Relaxed structures from a DFT study of these cases:
- atomic N on the Rh(100) surface; 1.7 N atoms/nm²
- subsurface interstitial N under the Rh(100) surface; 1.7 N atoms/nm²
- inward diffusion of N at the Rh(100) surface; 1.7 N atoms/nm²
- outward diffusion of N at the Rh(100) surface; 1.7 N atoms/nm²
- the transition state for diffusion of N into the Rh(100) surface; 1.7 N atoms/nm²

They can include metastable forms, forms that only their symmetry keeps from distorting, and reference structures, such as a clean host or a free molecule. Many lattices were held, and may come from another functional. Learned potentials proposed many of the starting structures, and made any amorphous part.

A slab (1 N and 48 Rh atoms), relaxed in rev-vdW-DF2 with the first 16 atoms held:
49
Lattice="7.6136 0 0 0 7.6136 0 0 0 23" pbc="T T F"
Rh 1.903 0 5.5
Rh 5.71 0 5.5
Rh 0 1.903 5.5
Rh 3.807 1.903 5.5
Rh 1.903 3.807 5.5
Rh 5.71 3.807 5.5
Rh 0 5.71 5.5
Rh 3.807 5.71 5.5
Rh 0 0 7.403
Rh 3.807 0 7.403
Rh 1.903 1.903 7.403
Rh 5.71 1.903 7.403
Rh 0 3.807 7.403
Rh 3.807 3.807 7.403
Rh 1.903 5.71 7.403
Rh 5.71 5.71 7.403
Rh 1.907 0.004 9.295
Rh 5.707 0.004 9.296
Rh 0 1.903 9.297
Rh 3.807 1.903 9.295
Rh 1.907 3.803 9.295
Rh 5.707 3.803 9.295
Rh 0 5.71 9.293
Rh 3.807 5.71 9.297
Rh 1.898 1.903 11.217
Rh 5.716 1.903 11.217
Rh 0 3.811 11.217
Rh 3.807 3.812 11.217
Rh 1.9 5.71 11.217
Rh 5.714 5.71 11.218
Rh 0 7.61 11.218
Rh 3.807 7.608 11.217
Rh 1.914 0.011 13.11
Rh 5.699 0.011 13.11
Rh 0 1.903 13.131
Rh 3.807 1.904 13.126
Rh 1.914 3.796 13.11
Rh 5.699 3.796 13.11
Rh 0 5.71 13.061
Rh 3.807 5.71 13.131
Rh 1.902 1.903 14.942
Rh 5.712 1.903 14.942
Rh 3.807 3.809 14.942
Rh 3.807 7.612 14.942
Rh 0 3.81 15.021
Rh 1.9 5.71 15.021
Rh 5.713 5.71 15.021
Rh 0 7.611 15.021
N 0 5.711 15.712

A slab (1 N and 48 Rh atoms), relaxed in rev-vdW-DF2 with the first 16 atoms held:
49
Lattice="7.6136 0 0 0 7.6136 0 0 0 23" pbc="T T F"
Rh 1.903 0 5.5
Rh 5.71 0 5.5
Rh 0 1.903 5.5
Rh 3.807 1.903 5.5
Rh 1.903 3.807 5.5
Rh 5.71 3.807 5.5
Rh 0 5.71 5.5
Rh 3.807 5.71 5.5
Rh 0 0 7.403
Rh 3.807 0 7.403
Rh 1.903 1.903 7.403
Rh 5.71 1.903 7.403
Rh 0 3.807 7.403
Rh 3.807 3.807 7.403
Rh 1.903 5.71 7.403
Rh 5.71 5.71 7.403
Rh 5.712 0.005 9.295
Rh 3.803 1.899 9.302
Rh 7.609 1.902 9.295
Rh 1.908 3.808 9.295
Rh 5.714 3.811 9.302
Rh 0.003 5.713 9.293
Rh 3.805 5.706 9.295
Rh 1.901 7.611 9.293
Rh 7.609 0.007 11.22
Rh 1.892 1.905 11.207
Rh 5.717 1.896 11.213
Rh 0.012 3.805 11.207
Rh 3.8 3.814 11.212
Rh 1.909 5.704 11.22
Rh 5.71 5.723 11.206
Rh 3.807 7.602 11.206
Rh 1.911 0.009 13.083
Rh 5.71 0.001 13.144
Rh 3.769 1.865 13.11
Rh 7.611 1.905 13.147
Rh 1.906 3.807 13.146
Rh 5.748 3.846 13.109
Rh 3.808 5.71 13.143
Rh 7.605 5.701 13.081
N 4.757 2.855 14.443
Rh 1.853 5.768 14.932
Rh 0.051 7.557 14.933
Rh 1.875 1.872 14.984
Rh 0.03 3.841 14.984
Rh 5.736 5.734 14.982
Rh 3.78 7.591 14.983
Rh 5.912 1.724 15.378
Rh 3.613 3.997 15.38

A slab (1 N and 48 Rh atoms), relaxed in rev-vdW-DF2 with the first 16 atoms held:
49
Lattice="7.6136 0 0 0 7.6136 0 0 0 23" pbc="T T F"
Rh 1.903 0 5.5
Rh 5.71 0 5.5
Rh 0 1.903 5.5
Rh 3.807 1.903 5.5
Rh 1.903 3.807 5.5
Rh 5.71 3.807 5.5
Rh 0 5.71 5.5
Rh 3.807 5.71 5.5
Rh 0 0 7.403
Rh 3.807 0 7.403
Rh 1.903 1.903 7.403
Rh 5.71 1.903 7.403
Rh 0 3.807 7.403
Rh 3.807 3.807 7.403
Rh 1.903 5.71 7.403
Rh 5.71 5.71 7.403
Rh 5.71 3.807 9.241
Rh 1.903 0 9.315
Rh 5.71 0 9.296
Rh 0.025 1.879 9.289
Rh 3.782 1.879 9.289
Rh 1.903 3.807 9.296
Rh 0.025 5.735 9.289
Rh 3.782 5.735 9.289
Rh 0.023 0 11.266
Rh 3.785 0 11.266
Rh 5.71 1.803 11.257
Rh 1.904 1.881 11.266
Rh 0.1 3.807 11.257
Rh 3.707 3.807 11.257
N 5.71 3.807 11.278
Rh 1.904 5.733 11.266
Rh 5.71 5.811 11.257
Rh 1.904 0 13.198
Rh 5.711 0 13.207
Rh 0.019 1.885 13.222
Rh 3.788 1.885 13.222
Rh 1.904 3.807 13.207
Rh 0.019 5.729 13.222
Rh 3.788 5.729 13.222
Rh 5.71 3.807 13.291
Rh 0.003 0 15.044
Rh 3.805 0 15.044
Rh 1.904 1.901 15.044
Rh 5.711 1.883 15.043
Rh 0.021 3.807 15.043
Rh 3.787 3.807 15.043
Rh 1.904 5.713 15.044
Rh 5.711 5.731 15.044

A slab (1 N and 48 Rh atoms), relaxed in rev-vdW-DF2 with the first 16 atoms held:
49
Lattice="7.6136 0 0 0 7.6136 0 0 0 23" pbc="T T F"
Rh 1.903 0 5.5
Rh 5.71 0 5.5
Rh 0 1.903 5.5
Rh 3.807 1.903 5.5
Rh 1.903 3.807 5.5
Rh 5.71 3.807 5.5
Rh 0 5.71 5.5
Rh 3.807 5.71 5.5
Rh 0 0 7.403
Rh 3.807 0 7.403
Rh 1.903 1.903 7.403
Rh 5.71 1.903 7.403
Rh 0 3.807 7.403
Rh 3.807 3.807 7.403
Rh 1.903 5.71 7.403
Rh 5.71 5.71 7.403
Rh 1.895 0.009 9.298
Rh 5.734 0.001 9.286
Rh 0.002 1.901 9.309
Rh 3.808 1.927 9.286
Rh 1.903 3.783 9.286
Rh 5.708 3.809 9.309
Rh 3.815 5.702 9.298
Rh 7.59 5.709 9.286
Rh 3.924 0.117 11.13
Rh 1.786 5.593 11.13
Rh 7.594 0.013 11.253
Rh 1.89 1.923 11.253
Rh 5.737 1.931 11.265
Rh 3.82 3.788 11.253
Rh 7.586 3.78 11.265
Rh 5.729 5.697 11.253
N 2.855 6.662 12.235
Rh 3.805 1.908 13.202
Rh 7.595 1.923 13.195
Rh 1.905 3.802 13.202
Rh 5.729 3.788 13.195
Rh 7.609 5.712 13.202
Rh 5.715 7.612 13.202
Rh 1.788 0.115 13.346
Rh 3.922 5.595 13.346
Rh 5.705 1.898 15.044
Rh 0.006 3.813 15.044
Rh 3.827 0.02 15.068
Rh 7.559 0.028 15.093
Rh 1.876 1.959 15.093
Rh 3.835 3.752 15.093
Rh 1.883 5.69 15.068
Rh 5.765 5.683 15.093

A slab (1 N and 48 Rh atoms), relaxed in rev-vdW-DF2 with the first 16 atoms held:
49
Lattice="7.6136 0 0 0 7.6136 0 0 0 23" pbc="T T F"
Rh 1.903 0 5.5
Rh 5.71 0 5.5
Rh 0 1.903 5.5
Rh 3.807 1.903 5.5
Rh 1.903 3.807 5.5
Rh 5.71 3.807 5.5
Rh 0 5.71 5.5
Rh 3.807 5.71 5.5
Rh 0 0 7.403
Rh 3.807 0 7.403
Rh 1.903 1.903 7.403
Rh 5.71 1.903 7.403
Rh 0 3.807 7.403
Rh 3.807 3.807 7.403
Rh 1.903 5.71 7.403
Rh 5.71 5.71 7.403
Rh 1.901 0 9.296
Rh 5.713 0 9.296
Rh 0 1.906 9.298
Rh 3.807 1.906 9.296
Rh 1.901 3.807 9.298
Rh 5.713 3.807 9.298
Rh 0 5.708 9.298
Rh 3.807 5.708 9.296
Rh 0 0 11.207
Rh 3.807 0 11.161
Rh 1.893 1.914 11.21
Rh 5.721 1.914 11.21
Rh 0 3.807 11.242
Rh 3.807 3.807 11.207
Rh 1.893 5.7 11.21
Rh 5.721 5.699 11.21
Rh 0 1.888 13.135
Rh 1.918 3.807 13.135
Rh 5.695 3.807 13.135
Rh 0 5.725 13.135
Rh 1.891 0 13.156
Rh 5.722 0 13.156
Rh 3.807 1.916 13.157
Rh 3.807 5.698 13.156
N 3.807 0 13.816
Rh -0.001 0 15.005
Rh 1.872 1.934 15.018
Rh 5.742 1.935 15.019
Rh 0 3.807 14.968
Rh 3.806 3.807 15.005
Rh 1.872 5.679 15.018
Rh 5.741 5.678 15.018
Rh 3.803 7.61 15.646
